Relaxed structures from a DFT study of an N vacancy near the interface of Si3N4 on the polar faces of GaN

They can include metastable forms and reference structures, such as a clean host or a free molecule. Learned potentials proposed many of the starting structures, and made any amorphous part.

A periodic cell (Ga75H21N145Si50, charge -2, net moment 1 μB), relaxed in r2SCAN:
291
Lattice="11.4786 0 0 -0.4415 11.4701 0 -0.2932 -0.2245 23.9293" pbc="T T T"
H 7.263 10.298 0.019
N 10.175 1.229 0.432
N 0.049 6.634 0.526
N 9.189 4.407 0.675
N 1.702 0.435 0.829
N 7.001 1.965 0.791
N 3.847 2.715 0.837
N 0.772 3.569 0.829
N 6.145 4.977 0.765
N 2.186 8.859 0.825
N 10.552 9.638 0.779
N 4.314 11.09 0.78
N 3.078 5.775 0.853
N 8.316 7.358 0.922
N 5.279 8.076 0.895
N 7.429 10.403 1.008
Ga 8.747 2.497 1.266
Ga 10.151 7.84 1.348
Ga 9.245 10.977 1.324
Ga 0.413 1.677 1.359
Ga 5.705 3.169 1.422
Ga 10.955 4.875 1.42
Ga 4.768 6.26 1.43
Ga 1.801 7.029 1.357
Ga 0.857 10.186 1.383
Ga 6.545 0.275 1.459
Ga 3.384 0.902 1.463
Ga 2.593 4.089 1.468
Ga 7.86 5.563 1.465
Ga 3.934 9.337 1.501
Ga 7.013 8.615 1.566
N 0.37 1.74 3.335
N 8.806 2.512 3.28
N 10.977 4.826 3.337
N 1.718 7.09 3.338
N 10.126 7.849 3.306
N 9.231 10.943 3.299
N 6.552 0.195 3.409
N 3.493 0.95 3.408
N 5.672 3.263 3.379
N 2.584 4.003 3.406
N 7.891 5.554 3.38
N 4.838 6.315 3.396
N 3.934 9.362 3.417
N 0.839 10.126 3.351
N 7.02 8.613 3.465
Ga 1.698 0.453 3.996
Ga 10.103 1.243 4.002
Ga 7.03 1.995 3.983
Ga 3.917 2.738 4.039
Ga 0.814 3.508 4.006
Ga 9.22 4.274 4.007
Ga 6.13 5.031 4.047
Ga 3.044 5.806 3.992
Ga -0.028 6.596 4.002
Ga 8.371 7.337 4.025
Ga 2.141 8.861 4.021
Ga 10.55 9.656 3.969
Ga 7.474 10.422 4.03
Ga 5.256 8.083 4.081
Ga 4.363 11.158 4.067
N 3.049 5.8 5.95
N -0.028 6.567 5.937
N 10.557 9.669 5.916
N 1.709 0.464 5.963
N 10.105 1.231 5.967
N 7.025 1.98 5.951
N 3.924 2.746 5.986
N 0.826 3.507 5.96
N 9.222 4.289 5.961
N 6.155 5.037 5.991
N 8.378 7.348 5.955
N 5.267 8.093 6.016
N 2.156 8.876 5.966
N 7.473 10.397 5.983
N 4.365 11.158 6.007
Ga 6.584 0.197 6.624
Ga 3.467 0.966 6.631
Ga 0.394 1.73 6.638
Ga 8.777 2.504 6.612
Ga 5.698 3.245 6.613
Ga 2.591 4.021 6.611
Ga 10.994 4.789 6.602
Ga 7.917 5.59 6.638
Ga 4.808 6.294 6.618
Ga 1.737 7.084 6.591
Ga 10.151 7.883 6.561
Ga 7.055 8.601 6.639
Ga 3.921 9.367 6.621
Ga 0.834 10.155 6.624
Ga 9.236 10.912 6.622
N 1.76 7.088 8.528
N 10.229 7.933 8.458
N 6.572 0.172 8.585
N 3.467 0.966 8.584
N 0.396 1.726 8.612
N 8.763 2.517 8.567
N 5.686 3.234 8.559
N 2.582 4.011 8.569
N 10.997 4.79 8.553
N 7.912 5.648 8.59
N 4.803 6.275 8.556
N 7.06 8.58 8.594
N 3.921 9.35 8.555
N 0.858 10.168 8.591
N 9.229 10.912 8.581
Ga -0.015 6.606 9.12
Ga 10.086 1.232 9.211
Ga 7.001 1.963 9.21
Ga 3.909 2.75 9.226
Ga 9.197 4.335 9.172
Ga 6.152 5.022 9.191
Ga 3.029 5.793 9.205
Ga 5.26 8.063 9.156
Ga 2.156 8.86 9.224
Ga 7.469 10.36 9.228
Ga 4.335 11.133 9.184
Ga 1.726 0.453 9.299
Ga 0.829 3.516 9.255
Ga 10.583 9.688 9.275
Ga 8.527 7.438 9.354
N -0.04 6.627 11.038
N 10.021 1.252 11.15
N 9.105 4.429 11.096
N 6.027 4.887 11.122
N 2.962 5.779 11.148
N 5.15 8.016 11.078
N 4.271 11.078 11.123
N 6.979 1.896 11.178
N 3.853 2.727 11.183
N 2.126 8.838 11.183
N 7.433 10.236 11.187
N 1.721 0.444 11.293
N 0.778 3.526 11.253
N 10.598 9.802 11.316
Ga 10.008 7.924 11.516
Ga 10.906 4.894 11.64
Ga 6.499 0.051 11.718
Ga 8.734 2.602 11.698
Ga 4.745 6.216 11.701
Ga 6.993 8.275 11.674
Ga 5.632 3.148 11.782
Ga 7.658 5.776 11.751
Ga 1.658 7.054 11.808
Ga 3.908 9.273 11.756
Ga 9.11 10.965 11.85
Ga 3.494 0.95 11.863
Ga 0.317 1.705 11.858
Ga 2.564 4.037 11.918
Ga 0.919 10.113 12.015
H 0.172 1.525 13.401
N 6.081 -0.063 13.546
H 3.878 1.139 13.474
N 9.937 7.814 13.505
N 8.914 2.952 13.557
N 10.753 5.211 13.577
N 4.985 6.099 13.605
N 6.953 8.315 13.628
N 8.024 5.781 13.69
N 1.371 7.134 13.734
N 2.935 4.26 13.795
N 4.036 8.666 13.759
N 9 -0.01 13.942
N 5.556 3.118 13.868
H -0.048 4.556 13.991
N 1.571 9.816 13.974
H 6.53 3.356 14.086
Si 9.109 4.579 14.071
Si 8.373 7.433 14.129
H 4.244 9.607 14.127
Si -0.27 6.86 14.199
Si 5.477 7.605 14.198
Si 4.544 4.635 14.344
H 0.419 2.668 14.425
Si 5.534 1.288 14.527
Si 2.364 8.327 14.482
H 9.303 10.96 14.472
Si 6.937 11.151 14.613
Si 8.795 1.702 14.702
N 0.53 3.395 15.14
N 7.21 1.355 15.256
Si 2.155 3.895 15.256
Si 0.888 10.596 15.254
N 1.502 0.804 15.503
N 9.184 4.326 15.744
N 10.662 10.634 15.677
N 8.473 7.89 15.841
N 4.624 0.432 15.904
N 10.068 1.83 15.904
N 3.342 2.726 15.851
N 5.682 7.633 15.916
N 6.57 10.168 15.939
N -0.41 6.81 15.976
N 4.695 4.818 16.08
Si 10.59 3.456 16.155
N 2.788 8.033 16.18
Si -0.126 0.802 16.265
Si 3.002 1.163 16.28
H 9.04 5.126 16.344
N 1.94 5.249 16.386
Si 7.028 8.583 16.431
Si 9.796 7.597 16.881
Si 4.363 7.918 16.903
N 1.285 10.037 16.904
Si 5.253 10.855 16.914
H 6.391 2.032 17.033
Si 4.523 3.328 16.968
Si 0.482 5.764 17.116
Si 3.435 5.382 17.192
Si -0.369 10.202 17.298
N 4.239 9.565 17.539
N 11.059 4.213 17.592
Si 2.502 9.162 17.599
N 5.681 2.344 17.705
H 6.803 6.044 17.829
N 2.584 1.339 17.931
N 10.3 8.918 17.939
N -0.157 0.32 17.994
N 9.39 6.442 18.073
N 4.052 6.683 18.098
N 7.085 8.758 18.15
N 6.849 0.114 18.17
N 3.487 3.991 18.192
H 2.038 0.6 18.347
H 8.744 2.137 18.622
N 0.598 6.748 18.563
Si 7.923 5.991 18.782
Si 2.664 2.723 18.931
Si 7.367 10.353 18.873
Si 10.056 3.887 19.031
Si 5.912 1.269 19.14
N 9.635 2.206 19.109
N 8.349 4.425 19.321
N 2.101 8.843 19.334
Si 10.357 0.687 19.411
Si 10.563 6.513 19.354
N 8.973 10.671 19.5
Si 10.106 9.295 19.64
Si 6.5 8.119 19.714
Si 4.27 6.268 19.817
N 4.974 -0.066 19.947
Si 1.598 7.259 19.924
N 1.287 3.021 19.953
N 3.801 2.299 20.125
N 10.924 4.977 20.057
N 5.422 4.897 20.158
N 7.496 6.854 20.241
N 2.556 5.851 20.259
N 9.896 7.767 20.308
N 4.891 7.915 20.267
N 6.636 9.749 20.312
N 6.395 2.473 20.354
Si 7.113 4.036 20.428
N 2.141 0.312 20.509
Si 1.115 4.647 20.601
N -0.032 9.886 20.596
Si 1.715 10.056 20.584
Si 3.774 0.737 20.796
Si 4.892 3.364 20.751
Si 4.779 9.734 20.8
Si 1.127 1.595 21.047
N 10.988 0.935 21.118
H -0.39 10.706 21.105
N 0.704 7.36 21.541
Si 8.695 7.365 21.465
H 0.163 8.225 21.507
N 3.138 9.872 21.673
Si 7.26 10.093 21.912
N 8.364 0.281 22.143
N 7.367 4.296 22.164
N 0.771 4.824 22.308
N 8.204 8.743 22.307
N 4.523 3.631 22.411
N 9.549 6.022 22.352
N 5.529 10.143 22.397
H 7.572 0.815 22.525
N 4.08 0.934 22.471
Si 9.814 1.249 22.505
N 1.68 2.3 22.526
N 10.126 3.03 22.51
H 5.501 6.108 22.56
Si -0.159 6.237 22.644
Si 8.973 4.39 22.833
Si 5.794 4.713 22.949
Si 3.432 2.401 23.049
Si 0.383 3.349 23.04
Si 4.054 10.823 22.964
H 1.956 8.638 23.733
H 10.192 9.405 23.687
H 7.964 7.284 23.841
H 5.022 7.902 23.805

A periodic cell (Ga75H21N145Si50, charge -1), relaxed in r2SCAN:
291
Lattice="11.4786 0 0 -0.4415 11.4701 0 -0.2932 -0.2245 23.9293" pbc="T T T"
H 7.224 10.324 0.015
N 10.153 1.237 0.443
N 0.025 6.631 0.545
N 9.179 4.41 0.686
N 1.673 0.436 0.836
N 6.985 1.977 0.788
N 3.833 2.719 0.836
N 0.755 3.57 0.838
N 6.125 4.986 0.759
N 2.148 8.861 0.829
N 10.526 9.639 0.778
N 4.293 11.096 0.772
N 3.043 5.782 0.859
N 8.293 7.361 0.919
N 5.249 8.083 0.883
N 7.406 10.414 1.004
Ga 8.728 2.507 1.257
Ga 10.124 7.844 1.349
Ga 9.223 10.978 1.316
Ga 6.517 0.286 1.444
Ga 0.393 1.683 1.366
Ga 5.684 3.18 1.413
Ga 10.943 4.879 1.428
Ga 4.739 6.264 1.409
Ga 1.771 7.033 1.375
Ga 0.824 10.189 1.392
Ga 3.359 0.907 1.454
Ga 2.576 4.091 1.467
Ga 7.838 5.566 1.46
Ga 6.985 8.622 1.548
Ga 3.899 9.345 1.481
N 0.339 1.75 3.337
N 8.78 2.518 3.272
N 10.95 4.842 3.348
N 10.086 7.854 3.307
N 9.208 10.948 3.289
N 6.509 0.215 3.388
N 3.452 0.959 3.401
N 5.638 3.274 3.369
N 2.554 4.009 3.406
N 7.859 5.56 3.375
N 4.795 6.317 3.373
N 1.669 7.095 3.356
N 6.979 8.625 3.449
N 3.881 9.377 3.395
N 0.788 10.131 3.363
Ga 1.661 0.456 3.998
Ga 10.074 1.246 3.997
Ga 6.994 2.01 3.968
Ga 3.886 2.744 4.035
Ga 0.787 3.517 4.006
Ga 9.19 4.282 4
Ga 6.09 5.043 4.031
Ga 3.005 5.814 3.99
Ga -0.079 6.615 4.037
Ga 8.331 7.346 4.016
Ga 5.197 8.091 4.035
Ga 2.097 8.87 4.024
Ga 10.506 9.648 3.993
Ga 7.437 10.448 3.987
Ga 4.322 11.168 4.051
N 6.985 2.01 5.93
N 9.186 4.299 5.949
N 2.993 5.813 5.947
N 8.304 7.368 5.946
N 7.431 10.453 5.921
N 1.662 0.459 5.966
N 10.072 1.237 5.954
N 3.887 2.754 5.982
N 0.789 3.517 5.955
N 6.104 5.053 5.969
N -0.109 6.602 5.984
N 5.172 8.103 5.952
N 2.093 8.885 5.965
N 10.492 9.639 5.953
N 4.316 11.173 5.988
Ga 6.95 8.661 6.517
Ga 6.533 0.228 6.594
Ga 3.422 0.976 6.631
Ga 0.357 1.738 6.633
Ga 8.742 2.509 6.596
Ga 5.659 3.268 6.61
Ga 2.557 4.031 6.61
Ga 10.959 4.797 6.604
Ga 7.866 5.597 6.612
Ga 4.76 6.312 6.6
Ga 1.681 7.095 6.603
Ga 3.859 9.384 6.604
Ga 0.77 10.151 6.638
Ga 9.187 10.921 6.613
Ga 10.035 7.879 6.668
N 6.872 8.727 8.4
N 6.507 0.241 8.547
N 8.746 2.513 8.541
N 10.986 4.785 8.544
N 4.769 6.299 8.537
N 1.686 7.09 8.536
N 3.827 9.384 8.535
N 3.414 0.982 8.583
N 0.368 1.726 8.599
N 5.659 3.274 8.558
N 2.564 4.022 8.561
N 7.881 5.633 8.552
N 10.004 7.88 8.635
N 0.761 10.139 8.605
N 9.185 10.913 8.564
Ga 9.196 4.323 9.145
Ga 5.176 8.113 9.111
Ga 10.065 1.225 9.204
Ga 6.98 2.005 9.198
Ga 3.895 2.764 9.228
Ga 6.142 5.058 9.191
Ga 3 5.806 9.203
Ga -0.089 6.596 9.162
Ga 2.092 8.86 9.232
Ga 7.396 10.427 9.159
Ga 4.291 11.155 9.173
Ga 1.676 0.431 9.292
Ga 0.825 3.507 9.251
Ga 8.131 7.487 9.311
Ga 10.486 9.649 9.321
N 5.167 8.057 11.042
N 10.072 1.186 11.145
N 9.268 4.262 11.055
N 6.277 5.048 11.133
N 3.057 5.772 11.142
N 0.047 6.553 11.065
N 7.398 10.406 11.124
N 4.265 11.101 11.108
N 7.003 1.962 11.162
N 3.942 2.76 11.18
N 0.87 3.472 11.247
N 2.127 8.818 11.185
N 1.702 0.382 11.273
N 10.483 9.605 11.336
Ga 7.041 8.482 11.44
Ga 6.467 0.151 11.71
Ga 8.792 2.525 11.709
Ga 11.013 4.812 11.663
Ga 8.14 5.75 11.727
Ga 4.853 6.25 11.681
Ga 3.911 9.293 11.746
Ga 5.729 3.269 11.772
Ga 1.732 7.02 11.825
Ga 10.03 7.633 11.758
Ga 9.107 10.927 11.846
Ga 3.483 0.96 11.864
Ga 0.352 1.67 11.861
Ga 2.637 4.035 11.922
Ga 0.871 10.037 12.007
H 3.735 1.117 13.443
H 0.209 1.504 13.403
N 7.045 8.23 13.448
N 6.107 0.007 13.548
N 8.976 2.923 13.563
N 10.821 5.171 13.602
N 5.017 6.102 13.588
N 8.091 5.74 13.709
N 10.061 7.814 13.685
N 4.088 8.681 13.731
N 2.972 4.26 13.803
N 1.449 7.088 13.752
N 9.034 -0.029 13.935
N 5.605 3.14 13.873
H 0.01 4.504 14.015
N 1.579 9.78 13.96
H 6.574 3.399 14.097
Si 9.173 4.542 14.107
Si 8.443 7.401 14.127
Si 5.551 7.61 14.126
H 4.29 9.618 14.114
Si 4.577 4.653 14.346
Si -0.175 6.81 14.28
H 0.476 2.632 14.464
Si 2.417 8.313 14.471
H 9.326 10.929 14.473
Si 5.627 1.338 14.579
Si 6.97 11.167 14.605
Si 8.862 1.687 14.716
N 0.583 3.364 15.173
N 7.278 1.362 15.288
Si 2.201 3.889 15.268
Si 0.92 10.566 15.253
N 1.549 0.775 15.509
N 10.697 10.618 15.685
N 9.232 4.285 15.776
N 8.491 7.865 15.844
N 4.679 0.449 15.909
N 10.122 1.804 15.92
N 3.392 2.722 15.852
N 5.731 7.65 15.857
N 6.61 10.162 15.914
N -0.358 6.759 16.033
N 4.729 4.824 16.083
Si 10.645 3.426 16.189
N 2.835 8.019 16.165
Si -0.074 0.777 16.279
Si 3.044 1.159 16.279
H 9.079 5.087 16.371
N 1.974 5.235 16.404
Si 7.065 8.579 16.43
Si 9.825 7.569 16.884
Si 4.415 7.911 16.867
N 1.319 10.003 16.903
Si 5.292 10.85 16.906
Si 4.561 3.333 16.977
H 6.444 2.048 17.059
Si 3.473 5.386 17.195
Si 0.523 5.728 17.164
Si -0.333 10.174 17.303
N 4.28 9.556 17.52
N -0.376 4.184 17.629
Si 2.545 9.139 17.597
N 5.721 2.354 17.718
H 6.827 6.029 17.833
N 2.608 1.343 17.927
N 10.326 8.895 17.942
N -0.117 0.294 18.011
N 9.412 6.423 18.085
N 4.103 6.689 18.09
N 7.101 8.754 18.147
N 6.873 0.107 18.169
N 3.521 3.994 18.198
H 2.052 0.606 18.335
H 8.772 2.118 18.622
N 0.625 6.728 18.601
Si 7.943 5.977 18.79
Si 2.687 2.725 18.93
Si 7.388 10.347 18.876
Si 5.934 1.264 19.145
N 9.657 2.187 19.12
Si 10.078 3.869 19.055
N 8.37 4.412 19.337
N 2.131 8.834 19.338
Si 10.381 0.667 19.416
Si 10.579 6.498 19.371
N 8.995 10.655 19.503
Si 10.127 9.28 19.64
Si 6.516 8.115 19.712
Si 4.297 6.268 19.816
N 4.99 -0.073 19.947
Si 1.623 7.257 19.949
N 1.313 3.019 19.965
N 3.823 2.294 20.119
N 10.936 4.965 20.082
N 5.445 4.891 20.166
N 7.512 6.85 20.242
N 2.587 5.852 20.274
N 9.915 7.757 20.32
N 4.91 7.914 20.272
N 6.653 9.744 20.314
N 6.412 2.462 20.37
Si 7.127 4.027 20.436
N 2.154 0.311 20.509
Si 1.135 4.644 20.614
N -0.011 9.876 20.595
Si 1.734 10.054 20.577
Si 3.788 0.735 20.791
Si 4.908 3.358 20.753
Si 4.794 9.729 20.799
N 10.999 0.927 21.137
Si 1.14 1.59 21.054
H -0.372 10.688 21.113
Si 8.705 7.362 21.467
H 0.181 8.225 21.526
N 0.719 7.36 21.571
N 3.151 9.87 21.674
Si 7.271 10.086 21.914
N 8.373 0.277 22.142
N 7.369 4.296 22.175
N 0.782 4.823 22.324
N 8.215 8.737 22.316
N 4.522 3.633 22.41
N 9.553 6.019 22.363
N 5.54 10.145 22.401
H 7.571 0.815 22.495
N 4.086 0.937 22.468
Si 9.809 1.255 22.501
N 1.679 2.296 22.539
N 10.124 3.03 22.519
H 5.502 6.118 22.556
Si -0.156 6.232 22.653
Si 8.972 4.392 22.84
Si 5.79 4.72 22.94
Si 3.432 2.403 23.044
Si 0.383 3.348 23.045
Si 4.057 10.825 22.954
H 1.903 8.629 23.736
H 10.162 9.397 23.686
H 7.95 7.288 23.837
H 4.992 7.91 23.793

A periodic cell (Ga75H21N145Si50, charge -1), relaxed in r2SCAN:
291
Lattice="11.4786 0 0 -0.4415 11.4701 0 -0.2932 -0.2245 23.9293" pbc="T T T"
H 7.26 10.282 0.022
N 10.159 1.218 0.443
N 0.029 6.62 0.546
N 9.18 4.394 0.684
N 1.681 0.416 0.841
N 6.988 1.948 0.788
N 3.831 2.702 0.838
N 0.759 3.556 0.835
N 6.126 4.969 0.765
N 2.162 8.845 0.841
N 10.537 9.622 0.789
N 4.298 11.078 0.781
N 3.049 5.767 0.861
N 8.3 7.343 0.926
N 5.26 8.069 0.892
N 7.419 10.389 1.012
Ga 8.734 2.483 1.248
Ga 9.232 10.958 1.329
Ga 6.528 0.256 1.449
Ga 0.401 1.667 1.361
Ga 5.688 3.155 1.403
Ga 10.949 4.865 1.421
Ga 4.744 6.253 1.416
Ga 1.777 7.017 1.379
Ga 10.13 7.827 1.355
Ga 0.836 10.17 1.402
Ga 3.367 0.888 1.457
Ga 2.58 4.077 1.468
Ga 7.841 5.548 1.461
Ga 3.913 9.326 1.5
Ga 6.994 8.601 1.562
N 0.354 1.726 3.336
N 8.794 2.48 3.257
N 10.968 4.822 3.337
N 10.099 7.83 3.312
N 9.219 10.914 3.307
N 6.531 0.173 3.4
N 3.468 0.928 3.405
N 5.647 3.236 3.358
N 2.566 3.99 3.407
N 7.868 5.529 3.376
N 4.804 6.307 3.381
N 1.683 7.076 3.361
N 3.906 9.345 3.417
N 0.807 10.104 3.374
N 6.998 8.594 3.461
Ga 1.676 0.432 4
Ga 10.09 1.216 3.995
Ga 7.008 1.975 3.956
Ga 3.893 2.716 4.029
Ga 0.799 3.495 4.004
Ga 9.212 4.243 3.969
Ga 6.086 5.01 4.008
Ga 3.016 5.795 3.997
Ga -0.064 6.592 4.037
Ga 8.346 7.316 4.021
Ga 2.119 8.846 4.04
Ga 10.525 9.62 4.003
Ga 7.453 10.402 4.024
Ga 5.23 8.068 4.073
Ga 4.34 11.139 4.063
N 7.003 1.961 5.919
N 9.224 4.239 5.905
N 6.085 5.005 5.935
N 8.332 7.308 5.949
N 1.68 0.433 5.967
N 10.095 1.196 5.952
N 3.889 2.721 5.973
N 0.807 3.496 5.954
N 3.008 5.796 5.956
N -0.086 6.578 5.982
N 5.235 8.078 6.004
N 2.131 8.858 5.985
N 10.52 9.606 5.963
N 7.454 10.377 5.974
N 4.339 11.137 6.002
Ga 7.87 5.505 6.521
Ga 6.56 0.182 6.603
Ga 3.441 0.943 6.629
Ga 0.378 1.717 6.632
Ga 8.76 2.466 6.577
Ga 5.665 3.217 6.584
Ga 2.574 4.011 6.609
Ga 10.975 4.777 6.596
Ga 4.777 6.285 6.61
Ga 1.694 7.072 6.62
Ga 7.02 8.579 6.627
Ga 3.9 9.347 6.635
Ga 0.801 10.126 6.644
Ga 9.218 10.887 6.627
Ga 10.055 7.844 6.67
N 7.847 5.442 8.409
N 8.759 2.452 8.519
N 5.647 3.191 8.525
N 10.992 4.791 8.541
N 4.781 6.281 8.55
N 6.552 0.165 8.553
N 3.442 0.945 8.578
N 0.396 1.724 8.599
N 2.578 4.016 8.563
N 1.69 7.084 8.56
N 10.014 7.867 8.63
N 7.035 8.57 8.571
N 3.909 9.332 8.572
N 0.811 10.128 8.61
N 9.228 10.893 8.577
Ga 9.203 4.259 9.093
Ga 6.106 4.973 9.135
Ga 10.093 1.213 9.198
Ga 6.991 1.954 9.183
Ga 3.888 2.734 9.221
Ga 0.83 3.521 9.247
Ga 3.007 5.804 9.215
Ga -0.096 6.616 9.183
Ga 5.271 8.064 9.188
Ga 2.144 8.852 9.245
Ga 7.458 10.37 9.197
Ga 4.325 11.126 9.183
Ga 1.706 0.432 9.297
Ga 8.243 7.164 9.325
Ga 10.535 9.652 9.324
N 9.217 4.329 11.009
N 10.085 1.291 11.13
N 6.99 1.973 11.147
N 6.098 4.95 11.078
N -0.151 6.739 11.097
N 5.399 8.062 11.117
N 7.455 10.476 11.141
N 4.291 11.101 11.116
N 3.888 2.77 11.174
N 0.832 3.58 11.237
N 3.004 5.849 11.158
N 2.202 8.854 11.197
N 1.752 0.478 11.279
N 10.648 9.868 11.343
Ga 7.875 5.718 11.457
Ga 10.946 4.931 11.631
Ga 6.489 0.166 11.71
Ga 8.769 2.587 11.679
Ga 4.838 6.274 11.699
Ga 7.323 8.608 11.734
Ga 0.365 1.757 11.847
Ga 5.666 3.224 11.773
Ga 1.637 7.094 11.819
Ga 9.932 8.118 11.82
Ga 4.021 9.269 11.751
Ga 3.519 0.985 11.858
Ga 2.61 4.091 11.92
Ga 9.158 11.052 11.856
Ga 0.993 10.148 12.02
H 0.218 1.566 13.386
N 8.142 5.858 13.446
N 6.103 -0.021 13.541
H 3.858 1.153 13.458
N 8.929 2.979 13.53
N 10.81 5.232 13.566
N 5.038 6.106 13.603
N 7 8.324 13.63
N 10.059 7.896 13.721
N 2.958 4.284 13.802
N 1.43 7.14 13.752
N 4.079 8.685 13.752
N 9.023 0.025 13.93
N 5.578 3.14 13.861
H -0.006 4.56 13.977
Si 9.143 4.625 13.992
N 1.599 9.839 13.975
H 6.553 3.377 14.079
Si 8.435 7.458 14.121
H 4.292 9.626 14.121
Si 5.516 7.619 14.187
Si 4.567 4.656 14.349
Si -0.189 6.857 14.275
H 0.436 2.687 14.433
Si 5.566 1.318 14.541
Si 2.406 8.352 14.481
H 9.325 10.999 14.47
Si 6.96 11.178 14.613
Si 8.813 1.739 14.69
N 0.545 3.418 15.144
N 7.235 1.381 15.263
Si 2.174 3.909 15.262
Si 0.892 10.61 15.254
N 1.51 0.819 15.507
N 9.187 4.39 15.676
N 10.664 10.661 15.677
N 3.362 2.736 15.849
N 4.646 0.448 15.901
N 10.075 1.865 15.897
N 5.692 7.647 15.909
N 8.466 7.826 15.863
N 6.597 10.176 15.931
N -0.369 6.782 16.029
Si 10.582 3.497 16.131
N 4.715 4.827 16.088
N 2.806 8.046 16.178
Si -0.12 0.828 16.272
Si 3.015 1.173 16.277
H 9.028 5.173 16.295
N 1.957 5.246 16.41
Si 7.043 8.579 16.431
Si 9.813 7.577 16.893
Si 4.378 7.927 16.904
N 1.284 10.04 16.902
Si 5.271 10.861 16.911
H 6.41 2.039 17.047
Si 4.54 3.333 16.974
Si 3.456 5.386 17.203
Si 0.502 5.745 17.157
Si -0.372 10.21 17.294
N 4.25 9.577 17.539
N 11.04 4.21 17.594
Si 2.509 9.17 17.596
N 5.696 2.349 17.714
H 6.807 6.047 17.836
N 2.595 1.345 17.93
N 10.307 8.917 17.937
N -0.16 0.328 17.998
N 9.398 6.437 18.094
N 4.069 6.691 18.104
N 6.859 0.116 18.174
N 3.506 3.994 18.201
N 7.087 8.761 18.151
H 2.045 0.605 18.339
H 8.742 2.127 18.628
N 0.606 6.734 18.6
Si 7.926 5.991 18.79
Si 2.673 2.725 18.934
Si 7.373 10.352 18.877
Si 10.049 3.879 19.038
Si 5.92 1.268 19.146
N 9.625 2.199 19.128
N 8.345 4.422 19.329
N 2.107 8.842 19.336
Si 10.354 0.682 19.417
Si 10.564 6.503 19.376
N 8.979 10.664 19.506
Si 10.113 9.289 19.639
Si 6.502 8.12 19.715
Si 4.276 6.271 19.825
Si 1.606 7.26 19.945
N 4.979 -0.067 19.953
N 1.291 3.019 19.957
N 3.799 2.298 20.134
N 10.919 4.962 20.072
N 5.426 4.897 20.174
N 7.498 6.856 20.248
N 2.566 5.852 20.277
N 9.902 7.765 20.322
N 4.896 7.917 20.275
N 6.639 9.749 20.316
N 6.394 2.47 20.366
Si 7.11 4.035 20.433
N 2.142 0.311 20.508
Si 1.116 4.643 20.609
N -0.028 9.882 20.598
Si 1.718 10.056 20.581
Si 3.775 0.734 20.797
Si 4.891 3.361 20.757
Si 4.781 9.731 20.801
Si 1.127 1.591 21.048
N 10.986 0.93 21.133
H -0.388 10.695 21.113
Si 8.693 7.367 21.47
H 0.162 8.224 21.528
N 0.704 7.36 21.57
N 3.137 9.868 21.675
Si 7.258 10.088 21.916
N 8.361 0.278 22.146
N 7.362 4.294 22.174
N 0.768 4.819 22.32
N 8.203 8.74 22.322
N 4.515 3.627 22.418
N 9.545 6.019 22.364
N 5.529 10.14 22.405
H 7.562 0.815 22.509
N 4.074 0.928 22.475
Si 9.802 1.248 22.5
N 1.672 2.292 22.534
N 10.118 3.024 22.522
H 5.494 6.112 22.569
Si -0.164 6.23 22.654
Si 8.967 4.387 22.838
Si 5.784 4.713 22.946
Si 3.424 2.395 23.046
Si 0.378 3.342 23.043
Si 4.048 10.816 22.961
H 1.922 8.618 23.748
H 10.175 9.386 23.697
H 7.955 7.272 23.844
H 5.004 7.901 23.802
